Relaxed surfaces of VLi2N2 (P42/nmc)

Miller indices refer to the conventional cell with roughly a = 3.1 Å, c = 9.8 Å. A slab's termination, or an adsorbate's site, needn't be the most stable one. Unless it was free, the lattice is the bulk crystal's, which may come from another functional.

A (001) slab (8 Li, 8 N and 4 V atoms), relaxed in r2SCAN:
20
Lattice="3.2029 0 0 0 3.2029 0 0 0 32.6725" pbc="T T F"
Li 0 0 7.372
N 1.601 0 8.371
V 1.601 1.601 9.324
N 0 1.601 10.34
Li 0 0 11.358
Li 1.601 1.601 11.964
N 1.601 0 12.983
V 0 0 13.999
N 0 1.601 15.016
Li 1.601 1.601 16.037
Li 0 0 16.636
N 1.601 0 17.656
V 1.601 1.601 18.674
N 0 1.601 19.69
Li 0 0 20.709
Li 1.601 1.601 21.314
N 1.601 0 22.333
V 0 0 23.349
N 0 1.601 24.301
Li 1.601 1.601 25.3

A (103) slab (20 Li, 20 N and 10 V atoms, net moment 2.9 μB), relaxed in r2SCAN:
50
Lattice="3.2029 0 0 0 13.4082 0 0 0 25.7294" pbc="T T F"
Li 1.572 2.92 7.293
V 3.152 13.277 7.395
Li 3.197 9.66 7.558
N 1.571 0.845 7.655
N 3.167 11.54 7.843
Li 3.172 6.06 8.187
N 3.172 3.92 8.497
Li 3.174 2.006 8.917
N 1.571 6.17 9.32
V 1.571 4.487 9.426
Li 1.572 8.219 9.415
Li 1.566 0.287 9.574
V 3.165 11.187 9.605
N 3.172 9.38 9.872
N 1.562 11.918 10.298
N 3.173 1.549 10.793
N 1.57 4.026 11.264
Li 1.57 6.423 11.289
Li 3.171 13.119 11.332
V 1.571 2.192 11.552
V 3.172 8.84 11.767
Li 3.172 4.807 12.051
Li 1.567 11.418 12.096
N 3.171 7.008 12.304
N 1.57 9.54 12.501
N 3.17 12.604 13.167
N 1.57 1.776 13.318
Li 1.57 3.921 13.588
Li 3.17 10.708 13.617
V 1.569 13.345 13.846
V 3.171 6.578 14.066
N 3.171 4.715 14.324
Li 3.171 2.31 14.358
Li 1.569 9.056 14.48
N 1.57 7.152 14.794
N 3.171 10.388 15.463
N 1.569 12.967 15.593
V 1.569 11.147 16.124
V 3.171 4.28 16.154
Li 3.171 0.528 16.287
N 3.171 2.596 16.321
Li 1.57 6.822 16.719
Li 3.171 9.194 16.915
N 1.57 4.835 17.078
Li 1.57 2.773 17.397
N 1.569 10.144 17.846
Li 3.171 5.689 18.319
N 3.171 7.674 18.253
Li 3.171 11.035 18.612
V 1.569 8.568 18.75
